Relaxed structures: Fm-3m MgO(100) on I4/mmm Cs2HgO2(001)

9 cells of MgO(100) on 4 of Cs2HgO2(001), with [01-1] along [010]; the film is strained by −1.8% and −1.8% in the plane and +1.3% along its normal. The learned potential PET-MAD placed the film on the substrate, for up to three pairs of terminations. DFT then relaxed up to 6 Å on each side of the interface, with the rest of the substrate held and the rest of the film rigid, and the same atoms of each slab alone.

The interface (24 Cs, 12 Hg, 81 Mg and 105 O atoms), relaxed in r2SCAN+rVV10:
222
Lattice="8.7154 0 0 0 8.7154 0 0 0 53.76" pbc="T T F"
Cs 2.184 2.185 7.35
Cs 6.542 2.185 7.35
Cs 2.184 6.543 7.35
Cs 6.542 6.543 7.35
O 0.009 0.009 7.908
O 4.367 0.009 7.908
O 0.009 4.367 7.908
O 4.367 4.367 7.908
Hg 0.004 0.004 9.873
Hg 4.362 0.004 9.873
Hg 0.004 4.362 9.873
Hg 4.362 4.362 9.873
O 0 0 11.841
O 4.358 0 11.841
O 0 4.358 11.841
O 4.358 4.358 11.841
Cs 2.179 2.179 12.255
Cs 6.537 2.179 12.255
Cs 2.179 6.537 12.255
Cs 6.537 6.537 12.255
Cs 0 0 14.751
Cs 4.358 0 14.751
Cs 0 4.358 14.751
Cs 4.358 4.358 14.751
O 2.179 2.179 15.164
O 6.537 2.179 15.164
O 2.179 6.537 15.164
O 6.537 6.537 15.164
Hg 2.179 2.179 17.148
Hg 6.537 2.179 17.148
Hg 2.179 6.537 17.148
Hg 6.537 6.537 17.148
O 2.179 2.179 19.131
O 6.537 2.179 19.131
O 2.179 6.537 19.131
O 6.537 6.537 19.131
Cs 0 0 19.544
Cs 4.358 0 19.544
Cs 0 4.358 19.544
Cs 4.358 4.358 19.544
Cs 2.179 2.179 22.04
Cs 6.537 2.179 22.04
Cs 2.179 6.537 22.04
Cs 6.537 6.537 22.04
O 0.006 4.358 22.282
O 4.343 4.359 22.28
O 4.373 0 22.748
O 8.698 0.002 22.747
Hg 0.081 4.357 24.246
Hg 4.298 4.359 24.245
Hg 4.507 0 24.712
Hg 8.597 0.002 24.713
O 0.147 4.357 26.186
O 4.263 4.36 26.186
Cs 6.555 2.388 26.475
Cs 6.557 6.328 26.475
Cs 2.198 2.185 26.579
Cs 2.196 6.528 26.58
O 4.6 0.001 26.692
O 8.532 0.002 26.695
Mg 5.064 0.002 29.039
Mg 8.077 0.002 29.036
O 6.571 1.471 29.317
O 6.571 7.249 29.317
O 0.782 1.475 29.432
O 3.645 1.475 29.433
O 6.571 4.36 29.423
O 0.782 7.245 29.432
O 3.645 7.245 29.433
Mg 2.214 0.002 29.546
Mg 5.097 2.917 29.534
Mg 8.046 2.917 29.532
O 0.775 4.36 29.524
O 3.653 4.36 29.526
Mg 5.097 5.803 29.534
Mg 8.045 5.803 29.532
Mg 2.214 2.928 29.626
Mg 2.214 5.793 29.627
Mg 6.572 1.405 31.533
Mg 6.572 7.315 31.533
O 2.214 0.002 31.603
O 5.121 0.002 31.618
O 8.022 0.002 31.618
Mg 0.734 1.43 31.602
Mg 3.693 1.43 31.603
O 2.214 2.897 31.645
O 5.13 2.9 31.598
O 8.013 2.901 31.597
Mg 6.572 4.36 31.62
O 2.214 5.823 31.645
O 5.13 5.82 31.598
O 8.013 5.82 31.597
Mg 0.734 7.29 31.602
Mg 3.693 7.29 31.603
Mg 0.752 4.36 31.651
Mg 3.675 4.36 31.652
Mg 2.214 0.002 33.737
Mg 5.129 0.002 33.728
Mg 8.014 0.002 33.728
O 0.76 1.453 33.734
O 3.668 1.453 33.734
O 6.572 1.456 33.735
Mg 2.214 2.898 33.743
Mg 5.127 2.896 33.736
Mg 8.016 2.896 33.736
O 0.755 4.36 33.734
O 3.672 4.36 33.735
O 6.572 4.36 33.727
Mg 2.214 5.822 33.743
Mg 5.127 5.824 33.736
Mg 8.016 5.824 33.736
O 0.759 7.267 33.734
O 3.668 7.267 33.734
O 6.572 7.264 33.735
O 2.214 0.002 35.86
O 5.119 0.002 35.86
O 8.024 0.002 35.86
Mg 0.761 1.455 35.86
Mg 3.667 1.455 35.86
Mg 6.572 1.455 35.86
O 2.214 2.908 35.86
O 5.119 2.908 35.86
O 8.024 2.908 35.86
Mg 0.761 4.36 35.86
Mg 3.667 4.36 35.86
Mg 6.572 4.36 35.86
O 2.214 5.813 35.86
O 5.119 5.813 35.86
O 8.024 5.813 35.86
Mg 0.761 7.265 35.86
Mg 3.667 7.265 35.86
Mg 6.572 7.265 35.86
Mg 2.214 0.002 37.979
Mg 5.119 0.002 37.979
Mg 8.024 0.002 37.979
O 0.761 1.455 37.979
O 3.667 1.455 37.979
O 6.572 1.455 37.979
Mg 2.214 2.908 37.979
Mg 5.119 2.908 37.979
Mg 8.024 2.908 37.979
O 0.761 4.36 37.979
O 3.667 4.36 37.979
O 6.572 4.36 37.979
Mg 2.214 5.813 37.979
Mg 5.119 5.813 37.979
Mg 8.024 5.813 37.979
O 0.761 7.265 37.979
O 3.667 7.265 37.979
O 6.572 7.265 37.979
O 2.214 0.002 40.098
O 5.119 0.002 40.098
O 8.024 0.002 40.098
Mg 0.761 1.455 40.098
Mg 3.667 1.455 40.098
Mg 6.572 1.455 40.098
O 2.214 2.908 40.098
O 5.119 2.908 40.098
O 8.024 2.908 40.098
Mg 0.761 4.36 40.098
Mg 3.667 4.36 40.098
Mg 6.572 4.36 40.098
O 2.214 5.813 40.098
O 5.119 5.813 40.098
O 8.024 5.813 40.098
Mg 0.761 7.265 40.098
Mg 3.667 7.265 40.098
Mg 6.572 7.265 40.098
Mg 2.212 0.002 42.22
Mg 5.117 0.002 42.22
Mg 8.023 0.002 42.22
O 0.76 1.455 42.201
O 3.665 1.455 42.201
O 6.57 1.455 42.201
Mg 2.212 2.907 42.22
Mg 5.117 2.907 42.22
Mg 8.023 2.907 42.22
O 0.76 4.36 42.201
O 3.665 4.36 42.201
O 6.57 4.36 42.201
Mg 2.212 5.812 42.22
Mg 5.117 5.812 42.22
Mg 8.023 5.812 42.22
O 0.76 7.265 42.201
O 3.665 7.265 42.201
O 6.57 7.265 42.201
O 2.211 0.002 44.316
O 5.116 0.002 44.316
O 8.021 0.002 44.316
Mg 0.759 1.455 44.335
Mg 3.664 1.455 44.335
Mg 6.569 1.455 44.335
O 2.211 2.907 44.316
O 5.116 2.907 44.316
O 8.021 2.907 44.316
Mg 0.759 4.36 44.335
Mg 3.664 4.36 44.335
Mg 6.569 4.36 44.335
O 2.211 5.812 44.316
O 5.116 5.812 44.316
O 8.021 5.812 44.316
Mg 0.759 7.265 44.335
Mg 3.664 7.265 44.335
Mg 6.569 7.265 44.335
Mg 2.211 0.002 46.446
Mg 5.116 0.002 46.446
Mg 8.021 0.002 46.446
Mg 2.211 2.907 46.446
Mg 5.116 2.907 46.446
Mg 8.021 2.907 46.446
Mg 2.211 5.812 46.446
Mg 5.116 5.812 46.446
Mg 8.021 5.812 46.446
O 0.759 1.455 46.458
O 3.664 1.455 46.458
O 6.569 1.455 46.458
O 0.759 4.36 46.458
O 3.664 4.36 46.458
O 6.569 4.36 46.458
O 0.759 7.265 46.458
O 3.664 7.265 46.458
O 6.569 7.265 46.458

The strained slab of Fm-3m MgO(100) alone (81 Mg and 81 O atoms), relaxed in r2SCAN+rVV10:
162
Lattice="8.7154 0 0 0 8.7154 0 0 0 30.24" pbc="T T F"
Mg 2.219 0.003 6.643
Mg 5.124 0.003 6.643
Mg 8.029 0.003 6.643
O 0.766 1.455 6.605
O 3.671 1.455 6.605
O 6.576 1.455 6.605
Mg 2.219 2.908 6.643
Mg 5.124 2.908 6.643
Mg 8.029 2.908 6.643
O 0.766 4.361 6.605
O 3.671 4.361 6.605
O 6.576 4.361 6.605
Mg 2.219 5.813 6.643
Mg 5.124 5.813 6.643
Mg 8.029 5.813 6.643
O 0.766 7.266 6.605
O 3.671 7.266 6.605
O 6.576 7.266 6.605
Mg 0.766 1.455 8.748
Mg 3.671 1.455 8.748
Mg 6.576 1.455 8.748
Mg 0.766 4.36 8.748
Mg 3.671 4.36 8.748
Mg 6.576 4.36 8.748
Mg 0.766 7.266 8.748
Mg 3.671 7.266 8.748
Mg 6.576 7.266 8.748
O 2.219 0.003 8.755
O 5.124 0.003 8.755
O 8.029 0.003 8.755
O 2.219 2.908 8.755
O 5.124 2.908 8.755
O 8.029 2.908 8.755
O 2.219 5.813 8.755
O 5.124 5.813 8.755
O 8.029 5.813 8.755
Mg 2.219 0.003 10.877
Mg 5.124 0.003 10.877
Mg 8.029 0.003 10.877
O 0.766 1.455 10.877
O 3.671 1.455 10.877
O 6.577 1.455 10.877
Mg 2.219 2.908 10.877
Mg 5.124 2.908 10.877
Mg 8.029 2.908 10.877
O 0.766 4.36 10.877
O 3.671 4.36 10.877
O 6.577 4.36 10.877
Mg 2.219 5.813 10.877
Mg 5.124 5.813 10.877
Mg 8.029 5.813 10.877
O 0.766 7.266 10.877
O 3.671 7.266 10.877
O 6.577 7.266 10.877
O 2.219 0.003 13.001
O 5.124 0.003 13.001
O 8.029 0.003 13.001
Mg 0.766 1.455 13.001
Mg 3.672 1.455 13.001
Mg 6.577 1.455 13.001
O 2.219 2.908 13.001
O 5.124 2.908 13.001
O 8.029 2.908 13.001
Mg 0.766 4.36 13.001
Mg 3.672 4.36 13.001
Mg 6.577 4.36 13.001
O 2.219 5.813 13.001
O 5.124 5.813 13.001
O 8.029 5.813 13.001
Mg 0.766 7.266 13.001
Mg 3.672 7.266 13.001
Mg 6.577 7.266 13.001
Mg 2.219 0.003 15.12
Mg 5.124 0.003 15.12
Mg 8.029 0.003 15.12
O 0.766 1.455 15.12
O 3.672 1.455 15.12
O 6.577 1.455 15.12
Mg 2.219 2.908 15.12
Mg 5.124 2.908 15.12
Mg 8.029 2.908 15.12
O 0.766 4.36 15.12
O 3.672 4.36 15.12
O 6.577 4.36 15.12
Mg 2.219 5.813 15.12
Mg 5.124 5.813 15.12
Mg 8.029 5.813 15.12
O 0.766 7.266 15.12
O 3.672 7.266 15.12
O 6.577 7.266 15.12
O 2.219 0.003 17.239
O 5.124 0.003 17.239
O 8.029 0.003 17.239
Mg 0.766 1.455 17.239
Mg 3.672 1.455 17.239
Mg 6.577 1.455 17.239
O 2.219 2.908 17.239
O 5.124 2.908 17.239
O 8.029 2.908 17.239
Mg 0.766 4.36 17.239
Mg 3.672 4.36 17.239
Mg 6.577 4.36 17.239
O 2.219 5.813 17.239
O 5.124 5.813 17.239
O 8.029 5.813 17.239
Mg 0.766 7.266 17.239
Mg 3.672 7.266 17.239
Mg 6.577 7.266 17.239
O 0.765 1.455 19.342
O 3.67 1.455 19.342
O 6.575 1.455 19.342
O 0.765 4.36 19.342
O 3.67 4.36 19.342
O 6.575 4.36 19.342
O 0.765 7.265 19.342
O 3.67 7.265 19.342
O 6.575 7.265 19.342
Mg 2.217 0.002 19.361
Mg 5.122 0.002 19.361
Mg 8.028 0.002 19.361
Mg 2.217 2.908 19.361
Mg 5.122 2.908 19.361
Mg 8.028 2.908 19.361
Mg 2.217 5.813 19.361
Mg 5.122 5.813 19.361
Mg 8.028 5.813 19.361
O 2.216 0.002 21.457
O 5.121 0.002 21.457
O 8.027 0.002 21.457
Mg 0.764 1.455 21.476
Mg 3.669 1.455 21.476
Mg 6.574 1.455 21.476
O 2.216 2.907 21.457
O 5.121 2.907 21.457
O 8.027 2.907 21.457
Mg 0.764 4.36 21.476
Mg 3.669 4.36 21.476
Mg 6.574 4.36 21.476
O 2.216 5.813 21.457
O 5.121 5.813 21.457
O 8.027 5.813 21.457
Mg 0.764 7.265 21.476
Mg 3.669 7.265 21.476
Mg 6.574 7.265 21.476
Mg 2.216 0.003 23.587
Mg 5.121 0.003 23.587
Mg 8.026 0.003 23.587
O 0.764 1.455 23.599
O 3.669 1.455 23.599
O 6.574 1.455 23.599
Mg 2.216 2.908 23.587
Mg 5.121 2.908 23.587
Mg 8.026 2.908 23.587
O 0.764 4.36 23.599
O 3.669 4.36 23.599
O 6.574 4.36 23.599
Mg 2.216 5.813 23.587
Mg 5.121 5.813 23.587
Mg 8.026 5.813 23.587
O 0.764 7.265 23.599
O 3.669 7.265 23.599
O 6.574 7.265 23.599
